Relaxed crystal structures

K7Au3O2 (I4/mmm), relaxed in r2SCAN:
{"group": "I4/mmm", "cell": {"a": 5.206, "c": 26.948}, "sites": [["K", "2a", 0, 0, 0], ["K", "4e", 0, 0, 0.1922], ["K", "8g", 0, 0.5, 0.0957], ["Au", "2b", 0, 0, 0.5], ["Au", "4e", 0, 0, 0.317], ["O", "4e", 0, 0, 0.0978]]}

K3AuTe (Pnma), relaxed in r2SCAN:
{"group": "Pnma", "cell": {"a": 13.085, "b": 5.075, "c": 11.804}, "sites": [["Au", "4c", 0.9939, 0.25, 0.3035], ["Te", "4c", 0.2943, 0.25, 0.5061], ["K", "4c", 0.0515, 0.25, 0.8843], ["K", "4c", 0.8865, 0.25, 0.5583], ["K", "4c", 0.2344, 0.25, 0.2073]]}
